Relaxed surfaces of FeGe (P6/mmm)

Miller indices refer to the conventional cell with roughly a = 5.0 Å, c = 4.1 Å. A slab's termination, or an adsorbate's site, needn't be the most stable one. Unless it was free, the lattice is the bulk crystal's, which may come from another functional.

A (0001) slab (12 Fe and 12 Ge atoms, net moment 0.7 μB), relaxed in RPBE with the first 12 atoms held:
24
Lattice="4.9957 0 0 -2.4978 4.3264 0 0 0 28.5288" pbc="T T F"
Ge 2.498 1.442 5.729
Ge 0 2.884 5.729
Ge 0 0 7.801
Fe 2.498 0 7.873
Fe -1.249 2.163 7.873
Fe 1.249 2.163 7.873
Ge 2.498 1.442 9.931
Ge 0 2.884 9.931
Ge 0 0 11.987
Fe 2.498 0 11.987
Fe -1.249 2.163 11.987
Fe 1.249 2.163 11.987
Ge 2.498 1.442 14.042
Ge 0 2.884 14.042
Ge 0 0 16.112
Fe 2.498 0 16.101
Fe -1.249 2.163 16.101
Fe 1.249 2.163 16.101
Ge 2.498 1.442 18.171
Ge 0 2.884 18.171
Fe 2.498 0 20.165
Fe -1.249 2.163 20.165
Fe 1.249 2.163 20.165
Ge 0 0 20.582

A (0001) slab with H added as an adsorbate (36 Fe, 36 Ge and 1 H atoms, net moment 1.8 μB), relaxed in RPBE with the first 36 atoms held:
73
Lattice="0 8.6527 0 -7.4935 4.3264 0 0 0 28.5288" pbc="T T F"
Ge -2.498 1.442 5.729
Ge -4.996 2.884 5.729
Ge 0 2.884 5.729
Ge -4.996 5.768 5.729
Ge 0 5.768 5.729
Ge -2.498 7.211 5.729
Ge 0 0 7.801
Ge -2.498 4.326 7.801
Ge -4.996 8.653 7.801
Fe -3.747 2.163 7.873
Fe -1.249 2.163 7.873
Fe -4.996 4.326 7.873
Fe 0 4.326 7.873
Fe -6.245 6.49 7.873
Fe -3.747 6.49 7.873
Fe -1.249 6.49 7.873
Fe -2.498 8.653 7.873
Fe -6.245 10.816 7.873
Ge -2.498 1.442 9.931
Ge -4.996 2.884 9.931
Ge 0 2.884 9.931
Ge -4.996 5.768 9.931
Ge 0 5.768 9.931
Ge -2.498 7.211 9.931
Ge 0 0 11.987
Fe -3.747 2.163 11.987
Fe -1.249 2.163 11.987
Fe -4.996 4.326 11.987
Ge -2.498 4.326 11.987
Fe 0 4.326 11.987
Fe -6.245 6.49 11.987
Fe -3.747 6.49 11.987
Fe -1.249 6.49 11.987
Ge -4.996 8.653 11.987
Fe -2.498 8.653 11.987
Fe -6.245 10.816 11.987
Ge -2.498 1.442 14.043
Ge -4.993 2.883 14.043
Ge -0.002 2.883 14.043
Ge -4.996 5.768 14.04
Ge 0 5.769 14.04
Ge -2.498 7.213 14.043
Fe -3.744 2.162 16.103
Fe -1.25 2.162 16.103
Ge -7.491 4.325 16.113
Fe -4.991 4.325 16.1
Ge -2.497 4.329 16.113
Fe -0.004 4.325 16.1
Fe -6.247 6.486 16.101
Fe -3.748 6.493 16.1
Fe -1.247 6.493 16.101
Ge -4.997 8.651 16.113
Fe -2.497 8.654 16.103
Fe -6.241 10.813 16.1
Ge -2.496 1.441 18.178
Ge -4.981 2.876 18.172
Ge -0.012 2.876 18.172
Ge -4.994 5.767 18.161
Ge -2.497 7.225 18.172
Ge -7.492 10.094 18.161
Fe -3.75 2.165 20.205
Fe -1.24 2.165 20.205
Fe -4.986 4.326 20.154
Fe -0.003 4.326 20.154
Fe -6.244 6.482 20.154
Fe -3.748 6.492 20.154
Fe -1.242 6.493 20.154
Fe -2.495 8.644 20.205
Fe -6.239 10.808 20.154
Ge -7.464 4.309 20.567
Ge -2.494 4.356 20.567
Ge -5.019 8.635 20.567
H -2.495 1.44 21.21

A (0001) slab with N added as an adsorbate (36 Fe, 36 Ge and 1 N atoms, net moment 0.8 μB), relaxed in RPBE with the first 36 atoms held:
73
Lattice="0 8.6527 0 -7.4935 4.3264 0 0 0 28.5288" pbc="T T F"
Ge -2.498 1.442 5.729
Ge -4.996 2.884 5.729
Ge 0 2.884 5.729
Ge -4.996 5.768 5.729
Ge 0 5.768 5.729
Ge -2.498 7.211 5.729
Ge 0 0 7.801
Ge -2.498 4.326 7.801
Ge -4.996 8.653 7.801
Fe -3.747 2.163 7.873
Fe -1.249 2.163 7.873
Fe -4.996 4.326 7.873
Fe 0 4.326 7.873
Fe -6.245 6.49 7.873
Fe -3.747 6.49 7.873
Fe -1.249 6.49 7.873
Fe -2.498 8.653 7.873
Fe -6.245 10.816 7.873
Ge -2.498 1.442 9.931
Ge -4.996 2.884 9.931
Ge 0 2.884 9.931
Ge -4.996 5.768 9.931
Ge 0 5.768 9.931
Ge -2.498 7.211 9.931
Ge 0 0 11.987
Fe -3.747 2.163 11.987
Fe -1.249 2.163 11.987
Fe -4.996 4.326 11.987
Ge -2.498 4.326 11.987
Fe 0 4.326 11.987
Fe -6.245 6.49 11.987
Fe -3.747 6.49 11.987
Fe -1.249 6.49 11.987
Ge -4.996 8.653 11.987
Fe -2.498 8.653 11.987
Fe -6.245 10.816 11.987
Ge -2.498 1.442 14.04
Ge 0 2.889 14.041
Ge -4.996 5.768 14.04
Ge -2.494 7.208 14.041
Ge -4.999 11.535 14.041
Ge 0 5.768 14.051
Ge 0 0.004 16.116
Fe -1.248 2.168 16.099
Fe -4.999 4.323 16.099
Ge -2.501 4.324 16.116
Fe 0 4.329 16.12
Fe -6.245 6.494 16.099
Fe -3.742 6.488 16.099
Fe -1.247 6.488 16.12
Fe -2.494 8.65 16.099
Ge -4.992 8.651 16.116
Fe -6.247 10.815 16.12
Fe -3.751 10.814 16.099
Ge -2.498 1.442 18.161
Ge 0 2.896 18.173
Ge -4.996 5.768 18.161
Ge 0 5.768 18.221
Ge -2.487 7.205 18.173
Ge -5.006 11.531 18.173
Fe -1.256 2.185 20.153
Fe -5.018 4.322 20.153
Fe -6.237 6.512 20.153
Fe -3.731 6.472 20.153
Fe -2.475 8.648 20.153
Fe -3.762 10.798 20.153
Fe 0 4.319 20.251
Fe -1.255 6.493 20.251
Fe -6.238 10.82 20.251
Ge 0 0.079 20.555
Ge -2.566 4.287 20.555
Ge -4.927 8.613 20.555
N 0 5.768 21.326
